Relaxed crystal structures

CaReB3 (P21/m), relaxed in r2SCAN:
{"group": "P2_1/m", "cell": {"a": 5.423, "b": 3.098, "c": 6.775, "beta": 103.99}, "sites": [["Ca", "2e", 0.1623, 0.25, 0.2039], ["Re", "2e", 0.3198, 0.25, 0.7189], ["B", "2e", 0.5766, 0.25, 0.0298], ["B", "2e", 0.5919, 0.25, 0.5077], ["B", "2e", 0.914, 0.25, 0.5106]]}

Ca2Pt9B6 (P6/mmm), relaxed in r2SCAN:
{"group": "P6/mmm", "cell": {"a": 6.006, "c": 8.166}, "sites": [["Ca", "2e", 0, 0, 0.2199], ["Pt", "3f", 0.5, 0, 0], ["Pt", "6i", 0.5, 0, 0.3343], ["B", "4h", "1/3", "2/3", 0.167], ["B", "2d", "1/3", "2/3", 0.5]]}

CaPt6B4 (P-3m1), no spin, relaxed in r2SCAN:
{"group": "P-3m1", "cell": {"a": 6.089, "c": 5.302}, "sites": [["Ca", "1a", 0, 0, 0], ["Pt", "6i", 0.5167, 0.4833, 0.2504], ["B", "2d", "1/3", "2/3", 0.0717], ["B", "2d", "1/3", "2/3", 0.4307]]}

Ca2Pd9B6 (P6/mmm), relaxed in r2SCAN:
{"group": "P6/mmm", "cell": {"a": 5.858, "c": 8.312}, "sites": [["Ca", "2e", 0, 0, 0.2163], ["Pd", "3f", 0.5, 0, 0], ["Pd", "6i", 0.5, 0, 0.335], ["B", "4h", "1/3", "2/3", 0.1667], ["B", "2d", "1/3", "2/3", 0.5]]}

Ca3Ru6B5 (P-6m2), relaxed in r2SCAN:
{"group": "P-6m2", "cell": {"a": 8.593, "c": 3.025}, "sites": [["Ca", "3j", 0.8603, 0.1397, 0], ["Ru", "3k", 0.226, 0.774, 0.5], ["Ru", "3k", 0.5573, 0.4427, 0.5], ["B", "3j", 0.4563, 0.5437, 0], ["B", "1c", "1/3", "2/3", 0], ["B", "1e", "2/3", "1/3", 0]]}

CaRu2B2 (P2/m), relaxed in r2SCAN:
{"group": "P2/m", "cell": {"a": 8.636, "b": 3.006, "c": 10.631, "beta": 105.38}, "sites": [["Ca", "2n", 0.2819, 0.5, 0.501], ["Ca", "2n", 0.5914, 0.5, 0.7925], ["Ru", "1d", 0.5, 0, 0], ["Ru", "1c", 0, 0, 0.5], ["Ru", "2m", 0.1628, 0, 0.9952], ["Ru", "2m", 0.9114, 0, 0.7485], ["Ru", "2m", 0.2437, 0, 0.7553], ["B", "2n", 0.9449, 0.5, 0.9053], ["B", "2n", 0.107, 0.5, 0.8262], ["B", "2n", 0.3264, 0.5, 0.9102], ["B", "2n", 0.0436, 0.5, 0.6516]]}

Ca2MoRu3B4 (P2/m), relaxed in r2SCAN:
{"group": "P2/m", "cell": {"a": 8.613, "b": 3.087, "c": 10.661, "beta": 105.37}, "sites": [["Ca", "2n", 0.2794, 0.5, 0.4984], ["Ca", "2n", 0.5914, 0.5, 0.7936], ["Ru", "1d", 0.5, 0, 0], ["Ru", "1c", 0, 0, 0.5], ["Mo", "2m", 0.1582, 0, 0.9858], ["Ru", "2m", 0.9202, 0, 0.7492], ["Ru", "2m", 0.2444, 0, 0.751], ["B", "2n", 0.948, 0.5, 0.9069], ["B", "2n", 0.1079, 0.5, 0.8234], ["B", "2n", 0.3243, 0.5, 0.9141], ["B", "2n", 0.0502, 0.5, 0.6508]]}

Ca4Ru8B7 (Pm), no spin, relaxed in r2SCAN:
{"group": "Pm", "cell": {"a": 8.5, "b": 3.02, "c": 10.472, "beta": 105.12}, "sites": [["Ca", "1b", 0.282, 0.5, 0.503], ["Ca", "1b", 0.7184, 0.5, 0.5008], ["Ca", "1b", 0.5967, 0.5, 0.793], ["Ca", "1b", 0.407, 0.5, 0.2025], ["Ru", "1a", 0.4971, 0, 0.9964], ["Ru", "1a", -0.0006, 0, 0.5014], ["Ru", "1a", 0.1562, 0, 0.9831], ["Ru", "1a", 0.8412, 0, 0.0045], ["Ru", "1a", 0.9161, 0, 0.7492], ["Ru", "1a", 0.0903, 0, 0.2491], ["Ru", "1a", 0.241, 0, 0.752], ["Ru", "1a", 0.7561, 0, 0.2435], ["B", "1b", 0.9606, 0.5, 0.8974], ["B", "1b", 0.0651, 0.5, 0.0893], ["B", "1b", 0.8961, 0.5, 0.1716], ["B", "1b", 0.319, 0.5, 0.9002], ["B", "1b", 0.6746, 0.5, 0.082], ["B", "1b", 0.0517, 0.5, 0.6659], ["B", "1b", 0.9557, 0.5, 0.3509]]}

Ca4Ru8B7 (Pm), relaxed in r2SCAN:
{"group": "Pm", "cell": {"a": 8.5, "b": 3.02, "c": 10.472, "beta": 105.12}, "sites": [["Ca", "1b", 0.282, 0.5, 0.503], ["Ca", "1b", 0.7184, 0.5, 0.5008], ["Ca", "1b", 0.5967, 0.5, 0.793], ["Ca", "1b", 0.407, 0.5, 0.2025], ["Ru", "1a", 0.4971, 0, 0.9964], ["Ru", "1a", 0.9994, 0, 0.5014], ["Ru", "1a", 0.1562, 0, 0.9831], ["Ru", "1a", 0.8412, 0, 0.0045], ["Ru", "1a", 0.9161, 0, 0.7492], ["Ru", "1a", 0.0903, 0, 0.2491], ["Ru", "1a", 0.241, 0, 0.752], ["Ru", "1a", 0.7561, 0, 0.2435], ["B", "1b", 0.9606, 0.5, 0.8974], ["B", "1b", 0.0651, 0.5, 0.0893], ["B", "1b", 0.8961, 0.5, 0.1715], ["B", "1b", 0.319, 0.5, 0.9002], ["B", "1b", 0.6746, 0.5, 0.082], ["B", "1b", 0.0517, 0.5, 0.6659], ["B", "1b", 0.9557, 0.5, 0.3509]]}
